Relaxed structures from a DFT study of one Ca atom on free-standing monolayer 1H-WSe2 with one W vacancy

They can include metastable forms and reference structures, such as a clean host or a free molecule. Learned potentials proposed many of the starting structures, and made any amorphous part.

A slab (CaSe54W26), relaxed in r2SCAN+rVV10:
81
Lattice="14.8463 8.5715 0 -14.8463 8.5715 0 0 0 17" pbc="T T F"
Se -8.221 4.755 5.995
Se -4.926 4.755 6.01
Se 4.922 4.752 6.012
Se 8.216 4.753 5.992
Se -9.876 7.616 6.019
Se -6.585 7.608 5.987
Se -3.286 7.623 5.994
Se -0.001 7.616 6.015
Se 3.283 7.622 5.995
Se 6.58 7.607 5.985
Se 9.866 7.614 6.007
Se -8.276 10.477 6.007
Se -4.97 10.463 5.983
Se -1.643 10.493 5.989
Se 1.642 10.493 5.99
Se 4.966 10.464 5.984
Se 8.272 10.478 6.004
Se -3.367 13.292 5.972
Se 3.362 13.296 5.98
Se 0.002 13.416 6.037
Se -3.256 1.901 6.075
Se 3.253 1.896 6.085
Se -1.639 4.748 6.062
Se 1.637 4.745 6.065
Se 13.139 7.593 6.128
Se -13.164 7.604 6.168
Se -0.001 1.732 6.38
W -4.942 2.865 7.695
W 4.94 2.865 7.701
W -6.579 5.71 7.665
W -3.305 5.744 7.684
W -0.001 5.741 7.718
W 3.302 5.744 7.686
W 6.576 5.71 7.664
W -11.447 8.575 7.744
W -8.212 8.563 7.667
W -4.946 8.567 7.653
W -1.649 8.594 7.665
W 1.647 8.594 7.666
W 4.943 8.567 7.654
W 8.21 8.563 7.662
W 11.444 8.574 7.723
W -6.613 11.42 7.658
W -3.321 11.407 7.652
W 3.319 11.407 7.655
W 6.611 11.42 7.658
W 0 11.456 7.656
W -4.986 14.262 7.667
W -1.793 14.264 7.655
W 1.792 14.264 7.669
W 4.984 14.262 7.675
W -1.662 2.907 7.791
W 1.661 2.905 7.797
Se -8.215 4.743 9.333
Se 8.216 4.746 9.33
Se -6.57 7.612 9.332
Se 6.571 7.613 9.331
Se -3.299 7.655 9.336
Se -0.002 7.668 9.347
Se 3.297 7.655 9.337
Se -8.235 10.47 9.339
Se -4.965 10.462 9.321
Se -1.647 10.502 9.324
Se 1.644 10.502 9.326
Se 4.964 10.461 9.322
Se 8.236 10.469 9.336
Se -3.374 13.273 9.344
Se -0.005 13.414 9.274
Se -4.948 4.778 9.35
Se 4.947 4.78 9.353
Se -1.679 4.855 9.395
Se 1.676 4.856 9.398
Se -12.969 7.503 9.437
Se 12.985 7.514 9.4
Se -9.794 7.587 9.362
Se 9.798 7.588 9.352
Se -11.512 10.479 9.406
Se 11.511 10.473 9.394
Se 3.374 13.268 9.352
Se -0.003 2.188 9.604
Ca -0.004 17.083 11.028

A slab (CaSe54W26), relaxed in r2SCAN+rVV10:
81
Lattice="14.8463 8.5715 0 -14.8463 8.5715 0 0 0 17" pbc="T T F"
Se -13.006 7.51 5.823
Se -9.816 7.591 5.931
Se 3.363 13.278 5.932
Se 3.226 1.903 6.015
Se -8.201 4.735 5.976
Se -4.916 4.735 6.04
Se 1.641 4.805 6.021
Se 4.938 4.767 5.99
Se 8.245 4.769 6.015
Se -6.571 7.602 5.981
Se -3.285 7.607 6.005
Se -0.008 7.618 6.015
Se 3.3 7.636 5.991
Se 6.615 7.613 6.005
Se -8.264 10.48 5.976
Se -4.962 10.466 5.991
Se -1.659 10.483 5.99
Se 1.637 10.489 5.977
Se 4.977 10.461 5.981
Se 8.287 10.461 6.04
Se -3.341 13.32 6.022
Se -0.035 13.399 6.016
Se -1.639 4.709 6.108
Se 9.949 7.636 6.108
Se -3.255 1.879 6.156
Se 0.021 1.77 6.37
Se -1.52 16.243 6.377
W 4.933 2.856 7.647
W -9.863 5.695 7.615
W -11.482 8.488 7.582
W -8.225 8.565 7.635
W -0.008 11.444 7.647
W 3.316 11.413 7.635
W 1.754 14.272 7.583
W -4.96 2.863 7.745
W 1.619 2.971 7.729
W -6.589 5.711 7.665
W -3.298 5.742 7.709
W 0.017 5.748 7.722
W 3.312 5.744 7.669
W 6.581 5.708 7.671
W -4.946 8.564 7.658
W -1.652 8.59 7.671
W 1.65 8.596 7.657
W 4.956 8.573 7.658
W 8.224 8.556 7.709
W -6.619 11.416 7.657
W -3.319 11.402 7.669
W 6.606 11.422 7.665
W -4.971 14.255 7.723
W -1.764 14.255 7.731
W -1.689 2.876 7.861
W 11.511 8.595 7.862
Se -13.228 7.638 9.11
Se 4.936 4.746 9.331
Se -8.248 4.762 9.318
Se -9.866 7.59 9.288
Se -6.6 7.622 9.321
Se 0.008 7.676 9.348
Se 3.303 7.654 9.326
Se -11.563 10.41 9.273
Se -8.272 10.462 9.312
Se -4.978 10.455 9.326
Se -1.642 10.495 9.332
Se 1.65 10.505 9.312
Se 4.944 10.477 9.321
Se -6.644 13.298 9.348
Se 3.34 13.321 9.289
Se 0.05 13.38 9.274
Se -4.969 4.807 9.369
Se -1.659 4.861 9.417
Se 1.694 4.866 9.39
Se 6.562 7.602 9.35
Se 9.805 7.578 9.417
Se -3.302 7.659 9.351
Se 8.198 10.471 9.369
Se -3.368 13.242 9.391
Se -3.398 1.962 9.494
Se 0.097 2.15 9.58
Se -1.817 15.983 9.583
Ca -1.481 0.856 11.178

A slab (CaSe54W26), relaxed in r2SCAN+rVV10:
81
Lattice="14.8463 8.5715 0 -14.8463 8.5715 0 0 0 17" pbc="T T F"
Se -0.003 2.122 5.789
Se -4.942 4.742 5.908
Se 4.936 4.749 5.916
Se 8.239 4.761 5.95
Se -1.668 4.852 5.867
Se 1.661 4.866 5.869
Se -9.868 7.591 5.925
Se -6.592 7.612 5.919
Se 6.594 7.613 5.94
Se -3.306 7.655 5.916
Se -0.006 7.677 5.91
Se 3.304 7.653 5.915
Se -11.603 10.419 5.937
Se -8.262 10.468 5.924
Se -4.958 10.494 5.937
Se 4.959 10.482 5.927
Se 8.259 10.456 5.929
Se 6.611 13.318 5.926
Se 9.871 7.597 5.952
Se 11.596 10.416 5.961
Se -1.659 10.507 5.955
Se 1.644 10.506 5.954
Se 3.295 13.338 5.969
Se -3.271 13.371 6.047
Se -0.011 13.356 6.02
Se 1.621 16.192 6.051
Se 13.319 7.703 6.239
W -1.613 2.981 7.544
W 1.597 2.963 7.503
W -9.858 5.707 7.609
W -6.579 5.701 7.582
W -3.311 5.743 7.569
W 3.301 5.745 7.574
W 6.569 5.701 7.6
W 9.839 5.734 7.649
W -0.009 5.766 7.554
W -11.534 8.451 7.616
W 11.498 8.471 7.645
W -8.234 8.563 7.591
W -4.959 8.578 7.59
W -1.656 8.59 7.6
W 1.652 8.584 7.592
W 4.948 8.581 7.596
W 8.235 8.568 7.618
W -9.926 11.409 7.576
W -6.621 11.421 7.607
W -3.321 11.395 7.634
W -0.01 11.416 7.647
W 3.328 11.417 7.613
W 6.616 11.416 7.596
W 9.907 11.416 7.584
W 1.655 14.251 7.679
W -1.601 14.264 7.755
Se -0.024 1.954 9.099
Se -3.234 1.913 9.208
Se 3.202 1.885 9.184
Se 4.909 4.737 9.249
Se -4.931 4.752 9.245
Se -1.653 4.834 9.236
Se 1.634 4.807 9.222
Se -8.211 4.748 9.262
Se 8.185 4.742 9.285
Se -13.13 7.582 9.323
Se -9.846 7.598 9.285
Se -6.591 7.601 9.253
Se -3.311 7.623 9.253
Se 0 7.632 9.251
Se 3.299 7.625 9.257
Se 6.571 7.608 9.267
Se 9.834 7.616 9.332
Se -4.993 10.448 9.281
Se -1.666 10.45 9.3
Se -8.289 10.464 9.257
Se 1.677 10.453 9.278
Se 4.975 10.47 9.275
Se 8.267 10.482 9.269
Se -3.388 13.277 9.299
Se 3.363 13.306 9.289
Se 13.183 7.664 9.413
Se 0.084 13.26 9.361
Ca -1.703 14.298 11.211

A slab (CaSe54W26), relaxed in r2SCAN+rVV10:
81
Lattice="14.8463 8.5715 0 -14.8463 8.5715 0 0 0 17" pbc="T T F"
Se -0.001 2.12 5.821
Se -1.666 4.841 5.932
Se 1.665 4.843 5.931
Se -4.945 4.743 5.977
Se 4.943 4.743 5.977
Se -9.866 7.587 6.021
Se -6.584 7.61 5.992
Se -3.299 7.648 5.981
Se 3.297 7.648 5.981
Se 6.582 7.609 5.991
Se 9.865 7.587 6.022
Se -0.001 7.67 5.976
Se -11.587 10.411 6.015
Se 11.583 10.412 6.015
Se -8.25 10.462 5.991
Se -4.947 10.491 6.006
Se -1.644 10.514 6.041
Se 1.642 10.515 6.041
Se 4.944 10.491 6.005
Se 8.247 10.462 5.99
Se -6.595 13.325 6.015
Se 6.593 13.325 6.015
Se -3.26 13.365 6.108
Se 3.258 13.366 6.108
Se -0.001 13.383 6.157
Se -13.303 7.703 6.372
Se 13.305 7.702 6.375
W -1.612 2.949 7.583
W 1.607 2.952 7.581
W -3.305 5.733 7.635
W 0 5.75 7.615
W 3.303 5.733 7.635
W -9.908 11.412 7.647
W 9.905 11.412 7.647
W -9.86 5.709 7.722
W -6.578 5.7 7.657
W 6.576 5.7 7.657
W 9.859 5.708 7.723
W -11.464 8.485 7.729
W 11.464 8.488 7.73
W -8.217 8.566 7.669
W -4.945 8.574 7.659
W -1.653 8.578 7.666
W 1.65 8.578 7.666
W 4.943 8.575 7.658
W 8.214 8.565 7.669
W -6.614 11.414 7.672
W -3.325 11.412 7.71
W -0.001 11.414 7.746
W 3.323 11.413 7.71
W 6.612 11.414 7.671
W -1.649 14.24 7.862
W 1.646 14.239 7.862
Se -0.001 1.862 9.108
Se -3.236 1.922 9.275
Se 3.231 1.921 9.273
Se -8.196 4.737 9.348
Se -4.925 4.745 9.312
Se 4.923 4.745 9.312
Se 8.194 4.738 9.349
Se -1.64 4.799 9.288
Se 1.639 4.799 9.289
Se -6.567 7.602 9.327
Se -3.302 7.612 9.321
Se -0.001 7.615 9.318
Se 3.3 7.612 9.321
Se 6.565 7.602 9.327
Se -8.269 10.471 9.332
Se 8.266 10.471 9.331
Se -9.786 7.603 9.39
Se 9.784 7.604 9.389
Se -1.679 10.433 9.37
Se 1.678 10.433 9.37
Se -4.983 10.45 9.351
Se 4.981 10.451 9.351
Se -3.383 13.271 9.418
Se 3.381 13.271 9.417
Se -0.001 13.218 9.496
Se -12.933 7.574 9.583
Se 12.932 7.576 9.581
Ca -0.004 15.436 11.179

A slab (CaSe54W26), relaxed in r2SCAN+rVV10:
81
Lattice="14.8463 8.5715 0 -14.8463 8.5715 0 0 0 17" pbc="T T F"
Ca 0.005 17.08 5.971
Se 0.001 2.188 7.393
Se 12.958 7.497 7.544
Se -4.951 4.782 7.643
Se 4.945 4.777 7.647
Se -1.678 4.857 7.598
Se 1.678 4.855 7.601
Se -12.996 7.518 7.614
Se -9.803 7.588 7.65
Se 9.787 7.586 7.63
Se 0 7.669 7.649
Se -11.514 10.471 7.607
Se 11.508 10.482 7.585
Se -3.378 13.265 7.64
Se -8.22 4.747 7.669
Se 8.211 4.742 7.663
Se -6.574 7.613 7.666
Se 6.566 7.612 7.663
Se -3.299 7.655 7.658
Se 3.296 7.655 7.661
Se -8.239 10.468 7.663
Se -4.967 10.46 7.674
Se -1.646 10.502 7.67
Se 1.645 10.503 7.674
Se 4.961 10.463 7.677
Se 8.231 10.47 7.656
Se 3.37 13.275 7.657
Se 0.005 13.415 7.723
W -1.664 2.905 9.197
W 1.659 2.908 9.207
W 11.444 8.576 9.244
W -4.942 2.864 9.292
W 4.94 2.865 9.303
W -6.579 5.71 9.333
W -3.305 5.744 9.309
W -0.001 5.741 9.278
W 3.303 5.744 9.313
W 6.576 5.71 9.331
W -11.445 8.574 9.282
W -8.211 8.562 9.336
W -4.945 8.567 9.343
W -1.649 8.594 9.33
W 1.647 8.594 9.332
W 4.943 8.567 9.343
W 8.209 8.562 9.328
W -6.613 11.42 9.338
W -3.321 11.406 9.34
W 3.319 11.407 9.346
W 6.61 11.42 9.339
W -0.003 11.456 9.341
W -4.986 14.262 9.318
W -1.796 14.264 9.322
W 1.791 14.264 9.349
W 4.984 14.262 9.334
Se 0 1.736 10.619
Se 13.17 7.608 10.811
Se -3.255 1.894 10.907
Se 3.253 1.903 10.926
Se -1.64 4.743 10.93
Se 1.636 4.749 10.935
Se -13.13 7.589 10.888
Se -8.216 4.752 11.006
Se -4.923 4.751 10.983
Se 4.924 4.756 10.988
Se 8.22 4.756 11
Se -9.863 7.614 10.995
Se -6.581 7.607 11.012
Se -3.285 7.621 11.001
Se -0.002 7.616 10.982
Se 3.283 7.623 11.004
Se 6.584 7.608 11.01
Se 9.876 7.617 10.973
Se -8.273 10.479 10.994
Se -4.968 10.464 11.012
Se -1.645 10.493 11.006
Se 1.639 10.493 11.008
Se 4.968 10.462 11.015
Se 8.275 10.476 10.988
Se -3.364 13.297 11.013
Se 3.366 13.289 11.029
Se -0.008 13.417 10.961

A slab (CaSe54W26), relaxed in r2SCAN+rVV10:
81
Lattice="14.8463 8.5715 0 -14.8463 8.5715 0 0 0 17" pbc="T T F"
Ca -0.002 15.432 5.822
Se -12.935 7.576 7.417
Se 12.933 7.576 7.421
Se -0.002 13.218 7.507
Se -9.786 7.603 7.61
Se 9.784 7.603 7.611
Se -1.68 10.433 7.631
Se 1.677 10.433 7.631
Se -4.983 10.451 7.65
Se 4.981 10.451 7.649
Se -3.382 13.272 7.584
Se 3.38 13.272 7.583
Se -3.234 1.921 7.728
Se 3.233 1.922 7.726
Se -8.196 4.737 7.652
Se -4.925 4.745 7.689
Se 4.923 4.745 7.688
Se 8.194 4.738 7.652
Se -1.64 4.8 7.712
Se 1.638 4.8 7.712
Se -6.567 7.602 7.673
Se -3.302 7.612 7.68
Se -0.001 7.616 7.682
Se 3.3 7.612 7.679
Se 6.565 7.602 7.674
Se -8.268 10.471 7.668
Se 8.267 10.471 7.669
Se -0.001 1.863 7.891
W -1.649 14.24 9.14
W 1.646 14.24 9.139
W -9.861 5.708 9.277
W -6.578 5.7 9.343
W 6.576 5.7 9.343
W 9.858 5.709 9.279
W -11.465 8.486 9.27
W 11.462 8.485 9.272
W -8.216 8.565 9.331
W -4.945 8.574 9.342
W -1.652 8.578 9.335
W 1.651 8.578 9.335
W 4.943 8.574 9.342
W 8.214 8.565 9.332
W -6.614 11.414 9.329
W -3.326 11.413 9.291
W -0.001 11.414 9.255
W 3.323 11.412 9.29
W 6.612 11.414 9.329
W -1.609 2.951 9.419
W 1.609 2.95 9.418
W -3.305 5.734 9.366
W 3.303 5.733 9.365
W -0.001 5.751 9.386
W -9.907 11.412 9.353
W 9.906 11.412 9.354
Se -13.306 7.702 10.626
Se 13.3 7.701 10.632
Se -0.001 13.383 10.845
Se -3.261 13.366 10.893
Se 3.258 13.366 10.892
Se -4.945 4.743 11.024
Se 4.943 4.742 11.023
Se -9.866 7.587 10.978
Se -6.584 7.609 11.009
Se -3.299 7.649 11.02
Se 3.297 7.648 11.019
Se 6.582 7.609 11.009
Se 9.863 7.587 10.98
Se -0.001 7.67 11.025
Se -11.586 10.411 10.985
Se 11.585 10.411 10.985
Se -8.25 10.462 11.01
Se -4.947 10.491 10.995
Se -1.644 10.515 10.96
Se 1.642 10.514 10.96
Se 4.945 10.491 10.995
Se 8.248 10.462 11.01
Se -6.596 13.324 10.986
Se 6.593 13.325 10.985
Se -1.666 4.843 11.069
Se 1.665 4.842 11.069
Se -0.001 2.12 11.178

A slab (CaSe54W26), relaxed in r2SCAN+rVV10:
81
Lattice="14.8463 8.5715 0 -14.8463 8.5715 0 0 0 17" pbc="T T F"
Se 0 2.152 6.802
Se -8.202 4.734 6.834
Se 8.199 4.734 6.834
Se -4.93 4.753 6.832
Se 4.927 4.753 6.832
Se -1.667 4.875 6.814
Se 1.665 4.875 6.815
Se -12.985 7.496 6.804
Se 12.983 7.494 6.803
Se -9.793 7.577 6.817
Se -6.57 7.601 6.829
Se 6.567 7.601 6.829
Se 9.79 7.576 6.816
Se -3.3 7.654 6.828
Se -0.001 7.675 6.833
Se 3.298 7.654 6.829
Se -8.267 10.462 6.833
Se -4.981 10.459 6.829
Se -1.654 10.499 6.832
Se 1.651 10.499 6.833
Se 4.978 10.459 6.83
Se 8.265 10.462 6.832
Se -3.39 13.262 6.816
Se 3.388 13.263 6.816
Se -3.262 1.882 6.872
Se 3.261 1.882 6.872
Se -0.001 13.376 6.872
Ca -0.002 -0.001 8.499
W -4.936 2.849 8.501
W 4.934 2.849 8.502
W -1.647 3.018 8.5
W 1.646 3.017 8.5
W -9.841 5.681 8.503
W -6.566 5.701 8.503
W 6.564 5.701 8.503
W 9.838 5.68 8.502
W -3.309 5.762 8.501
W -0.001 5.782 8.501
W 3.307 5.762 8.502
W -11.411 8.489 8.502
W 11.409 8.488 8.501
W -8.204 8.555 8.503
W -4.95 8.571 8.503
W -1.657 8.607 8.502
W 1.654 8.607 8.502
W 4.948 8.572 8.503
W 8.202 8.555 8.502
W -6.628 11.406 8.503
W -3.338 11.397 8.503
W -0.001 11.445 8.502
W 3.335 11.398 8.503
W 6.625 11.406 8.503
W -1.791 14.207 8.501
W 1.788 14.207 8.502
Se -3.261 1.882 10.129
Se 3.259 1.883 10.131
Se -0.001 13.377 10.131
Se -0.001 2.151 10.197
Se -8.202 4.734 10.172
Se 8.2 4.735 10.172
Se -4.928 4.752 10.172
Se 4.927 4.753 10.172
Se -1.667 4.874 10.187
Se 1.665 4.874 10.187
Se -12.987 7.497 10.198
Se 12.984 7.496 10.198
Se -9.794 7.577 10.189
Se -6.57 7.601 10.177
Se 6.567 7.601 10.177
Se 9.792 7.577 10.188
Se -3.3 7.653 10.176
Se -0.001 7.673 10.171
Se 3.298 7.654 10.176
Se -8.268 10.463 10.173
Se -4.98 10.459 10.177
Se -1.654 10.498 10.172
Se 1.651 10.499 10.173
Se 4.978 10.459 10.177
Se 8.266 10.462 10.172
Se -3.389 13.263 10.188
Se 3.387 13.263 10.189
